Relaxed structures from a DFT study of CO2 adsorbed on Rh(111)

They can include metastable forms and reference structures, such as a clean host or a free molecule. Learned potentials proposed many of the starting structures, and made any amorphous part.

A slab (CO2Rh64), relaxed in rev-vdW-DF2 with the first 32 atoms held:
67
Lattice="10.7803 0 0 -5.3901 9.336 0 0 0 22.5" pbc="T T F"
Rh 0 1.556 6
Rh 2.695 1.556 6
Rh 5.39 1.556 6
Rh 8.085 1.556 6
Rh -1.347 3.89 6
Rh 1.347 3.89 6
Rh 4.043 3.89 6
Rh 6.738 3.89 6
Rh -2.695 6.224 6
Rh 0 6.224 6
Rh 2.695 6.224 6
Rh 5.39 6.224 6
Rh -4.043 8.558 6
Rh -1.348 8.558 6
Rh 1.348 8.558 6
Rh 4.043 8.558 6
Rh 1.347 0.778 8.2
Rh 4.043 0.778 8.2
Rh 6.738 0.778 8.2
Rh 9.433 0.778 8.2
Rh 0 3.112 8.2
Rh 2.695 3.112 8.2
Rh 5.39 3.112 8.2
Rh 8.085 3.112 8.2
Rh -1.347 5.446 8.2
Rh 1.347 5.446 8.2
Rh 4.043 5.446 8.2
Rh 6.738 5.446 8.2
Rh -2.695 7.78 8.2
Rh 0 7.78 8.2
Rh 2.695 7.78 8.2
Rh 5.39 7.78 8.2
Rh 2.687 0.005 10.364
Rh 5.39 0.004 10.362
Rh 10.767 0 10.371
Rh 1.337 2.336 10.362
Rh 4.045 2.338 10.36
Rh 6.749 2.326 10.395
Rh 9.418 2.329 10.38
Rh -0.007 4.67 10.363
Rh 2.694 4.676 10.363
Rh 5.387 4.671 10.366
Rh 8.08 4.67 10.364
Rh -1.355 7.006 10.363
Rh 1.345 7.008 10.362
Rh 4.037 7.001 10.354
Rh 6.729 7.009 10.365
Rh 2.702 9.33 10.385
Rh 0.027 1.584 12.519
Rh 2.692 1.566 12.526
Rh 5.364 1.566 12.528
Rh -1.35 3.913 12.527
Rh 1.347 3.902 12.528
Rh 4.034 3.9 12.529
Rh 6.721 3.918 12.529
Rh -2.703 6.233 12.529
Rh -0.011 6.227 12.529
Rh 2.682 6.228 12.525
Rh 5.377 6.244 12.528
Rh 1.305 8.547 12.525
Rh -4.043 8.565 12.534
Rh -1.362 8.563 12.528
Rh 8.073 1.576 12.592
Rh 4.031 8.574 12.653
C 3.589 9.289 14.541
O 8.345 1.063 14.593
O 4.018 8.525 15.376

A slab (CO2Rh64), relaxed in rev-vdW-DF2 with the first 32 atoms held:
67
Lattice="10.7803 0 0 -5.3901 9.336 0 0 0 22.5" pbc="T T F"
Rh 0 1.556 6
Rh 2.695 1.556 6
Rh 5.39 1.556 6
Rh 8.085 1.556 6
Rh -1.347 3.89 6
Rh 1.347 3.89 6
Rh 4.043 3.89 6
Rh 6.738 3.89 6
Rh -2.695 6.224 6
Rh 0 6.224 6
Rh 2.695 6.224 6
Rh 5.39 6.224 6
Rh -4.043 8.558 6
Rh -1.348 8.558 6
Rh 1.348 8.558 6
Rh 4.043 8.558 6
Rh 1.347 0.778 8.2
Rh 4.043 0.778 8.2
Rh 6.738 0.778 8.2
Rh 9.433 0.778 8.2
Rh 0 3.112 8.2
Rh 2.695 3.112 8.2
Rh 5.39 3.112 8.2
Rh 8.085 3.112 8.2
Rh -1.347 5.446 8.2
Rh 1.347 5.446 8.2
Rh 4.043 5.446 8.2
Rh 6.738 5.446 8.2
Rh -2.695 7.78 8.2
Rh 0 7.78 8.2
Rh 2.695 7.78 8.2
Rh 5.39 7.78 8.2
Rh 2.689 0.003 10.367
Rh 5.384 0.003 10.365
Rh 8.079 0.003 10.367
Rh 10.774 0.003 10.367
Rh 1.342 2.337 10.367
Rh 4.037 2.337 10.367
Rh 6.732 2.337 10.367
Rh 9.427 2.337 10.367
Rh -0.006 4.671 10.366
Rh 2.689 4.672 10.366
Rh 5.385 4.67 10.369
Rh 8.08 4.672 10.366
Rh -1.353 7.005 10.367
Rh 1.342 7.005 10.367
Rh 4.037 7.005 10.366
Rh 6.732 7.005 10.366
Rh -0.008 1.56 12.533
Rh 2.687 1.56 12.533
Rh 5.383 1.558 12.53
Rh 8.078 1.56 12.533
Rh -1.355 3.894 12.532
Rh 1.339 3.894 12.532
Rh 4.032 3.894 12.534
Rh 6.733 3.894 12.534
Rh -2.703 6.229 12.532
Rh -0.008 6.228 12.533
Rh 2.688 6.229 12.532
Rh 5.382 6.23 12.532
Rh -4.051 8.562 12.533
Rh -1.355 8.562 12.533
Rh 1.339 8.563 12.533
Rh 4.035 8.562 12.533
O 4.236 3.745 15.821
C 5.405 3.777 15.81
O 6.575 3.809 15.803

A slab (CO2Rh64), relaxed in rev-vdW-DF2 with the first 32 atoms held:
67
Lattice="10.7803 0 0 -5.3901 9.336 0 0 0 22.5" pbc="T T F"
Rh 0 1.556 6
Rh 2.695 1.556 6
Rh 5.39 1.556 6
Rh 8.085 1.556 6
Rh -1.347 3.89 6
Rh 1.347 3.89 6
Rh 4.043 3.89 6
Rh 6.738 3.89 6
Rh -2.695 6.224 6
Rh 0 6.224 6
Rh 2.695 6.224 6
Rh 5.39 6.224 6
Rh -4.043 8.558 6
Rh -1.348 8.558 6
Rh 1.348 8.558 6
Rh 4.043 8.558 6
Rh 1.347 0.778 8.2
Rh 4.043 0.778 8.2
Rh 6.738 0.778 8.2
Rh 9.433 0.778 8.2
Rh 0 3.112 8.2
Rh 2.695 3.112 8.2
Rh 5.39 3.112 8.2
Rh 8.085 3.112 8.2
Rh -1.347 5.446 8.2
Rh 1.347 5.446 8.2
Rh 4.043 5.446 8.2
Rh 6.738 5.446 8.2
Rh -2.695 7.78 8.2
Rh 0 7.78 8.2
Rh 2.695 7.78 8.2
Rh 5.39 7.78 8.2
Rh 2.689 0.003 10.366
Rh 5.384 0.003 10.366
Rh 8.079 0.003 10.367
Rh 10.774 0.004 10.367
Rh 1.342 2.337 10.367
Rh 4.036 2.338 10.369
Rh 6.732 2.338 10.366
Rh 9.427 2.337 10.367
Rh -0.006 4.672 10.366
Rh 2.69 4.671 10.367
Rh 5.385 4.672 10.366
Rh 8.079 4.671 10.367
Rh -1.353 7.005 10.367
Rh 1.342 7.005 10.367
Rh 4.037 7.005 10.367
Rh 6.732 7.005 10.366
Rh -0.008 1.56 12.533
Rh 2.686 1.558 12.534
Rh 5.384 1.559 12.531
Rh 8.077 1.561 12.533
Rh -1.355 3.894 12.533
Rh 1.338 3.896 12.531
Rh 4.036 3.897 12.534
Rh 6.731 3.894 12.532
Rh -2.703 6.229 12.533
Rh -0.008 6.228 12.533
Rh 2.687 6.229 12.533
Rh 5.383 6.229 12.532
Rh -4.051 8.562 12.532
Rh -1.355 8.562 12.532
Rh 1.339 8.563 12.533
Rh 4.034 8.563 12.533
O 2.783 1.727 15.818
C 3.369 2.74 15.812
O 3.954 3.754 15.809

A slab (CO2Rh64), relaxed in rev-vdW-DF2 with the first 32 atoms held:
67
Lattice="10.7803 0 0 -5.3901 9.336 0 0 0 22.5" pbc="T T F"
Rh 0 1.556 6
Rh 2.695 1.556 6
Rh 5.39 1.556 6
Rh 8.085 1.556 6
Rh -1.347 3.89 6
Rh 1.347 3.89 6
Rh 4.043 3.89 6
Rh 6.738 3.89 6
Rh -2.695 6.224 6
Rh 0 6.224 6
Rh 2.695 6.224 6
Rh 5.39 6.224 6
Rh -4.043 8.558 6
Rh -1.348 8.558 6
Rh 1.348 8.558 6
Rh 4.043 8.558 6
Rh 1.347 0.778 8.2
Rh 4.043 0.778 8.2
Rh 6.738 0.778 8.2
Rh 9.433 0.778 8.2
Rh 0 3.112 8.2
Rh 2.695 3.112 8.2
Rh 5.39 3.112 8.2
Rh 8.085 3.112 8.2
Rh -1.347 5.446 8.2
Rh 1.347 5.446 8.2
Rh 4.043 5.446 8.2
Rh 6.738 5.446 8.2
Rh -2.695 7.78 8.2
Rh 0 7.78 8.2
Rh 2.695 7.78 8.2
Rh 5.39 7.78 8.2
Rh 4.038 6.996 10.346
Rh 2.684 0.005 10.368
Rh 5.389 0.004 10.367
Rh 1.321 2.324 10.401
Rh 4.037 2.336 10.366
Rh 6.754 2.325 10.401
Rh 9.428 2.333 10.358
Rh -0.005 4.673 10.363
Rh 2.692 4.672 10.362
Rh 5.385 4.669 10.361
Rh 8.081 4.674 10.361
Rh -1.353 7.009 10.363
Rh 1.345 7.011 10.364
Rh 6.729 7.01 10.364
Rh 2.698 9.334 10.374
Rh 5.377 9.333 10.371
Rh 2.687 1.566 12.533
Rh 5.379 1.566 12.534
Rh -1.357 3.949 12.518
Rh 1.354 3.914 12.528
Rh 4.036 3.901 12.529
Rh 6.715 3.92 12.53
Rh -2.706 6.239 12.527
Rh -0.003 6.239 12.528
Rh 2.689 6.24 12.525
Rh 5.378 6.238 12.525
Rh -4.027 8.558 12.537
Rh -1.356 8.572 12.532
Rh 1.316 8.56 12.535
Rh -0.009 1.603 12.581
Rh 8.071 1.608 12.579
Rh 4.037 8.535 12.611
O 9.429 1.379 14.299
C 9.391 0.043 14.44
O 3.957 8.746 15.46

A slab (CO2Rh64), relaxed in rev-vdW-DF2 with the first 32 atoms held:
67
Lattice="10.7803 0 0 -5.3901 9.336 0 0 0 22.5" pbc="T T F"
Rh 0 1.556 6
Rh 2.695 1.556 6
Rh 5.39 1.556 6
Rh 8.085 1.556 6
Rh -1.347 3.89 6
Rh 1.347 3.89 6
Rh 4.043 3.89 6
Rh 6.738 3.89 6
Rh -2.695 6.224 6
Rh 0 6.224 6
Rh 2.695 6.224 6
Rh 5.39 6.224 6
Rh -4.043 8.558 6
Rh -1.348 8.558 6
Rh 1.348 8.558 6
Rh 4.043 8.558 6
Rh 1.347 0.778 8.2
Rh 4.043 0.778 8.2
Rh 6.738 0.778 8.2
Rh 9.433 0.778 8.2
Rh 0 3.112 8.2
Rh 2.695 3.112 8.2
Rh 5.39 3.112 8.2
Rh 8.085 3.112 8.2
Rh -1.347 5.446 8.2
Rh 1.347 5.446 8.2
Rh 4.043 5.446 8.2
Rh 6.738 5.446 8.2
Rh -2.695 7.78 8.2
Rh 0 7.78 8.2
Rh 2.695 7.78 8.2
Rh 5.39 7.78 8.2
Rh -0.002 0.006 10.354
Rh 2.691 0.001 10.366
Rh 1.341 2.331 10.363
Rh 4.04 2.33 10.36
Rh 6.734 2.332 10.362
Rh 9.426 2.334 10.362
Rh -0.005 4.674 10.363
Rh 2.688 4.676 10.362
Rh 5.382 4.673 10.364
Rh 8.078 4.672 10.363
Rh -1.352 7.006 10.364
Rh 1.344 7.018 10.38
Rh 4.035 7.014 10.371
Rh 6.727 7.006 10.365
Rh 0.012 9.331 10.394
Rh 2.704 9.333 10.385
Rh -0.01 1.566 12.525
Rh 2.682 1.558 12.529
Rh 5.368 1.574 12.528
Rh 8.073 1.599 12.525
Rh -1.355 3.899 12.529
Rh 1.337 3.885 12.528
Rh 4.032 3.888 12.526
Rh 6.726 3.901 12.527
Rh -2.707 6.226 12.529
Rh -0.021 6.215 12.527
Rh 2.685 6.187 12.519
Rh 5.384 6.221 12.534
Rh -4.066 8.559 12.528
Rh -1.38 8.558 12.529
Rh 1.324 8.559 12.591
Rh 4.023 8.56 12.653
C 3.182 8.591 14.54
O 1.904 8.587 14.592
O 4.058 8.604 15.376
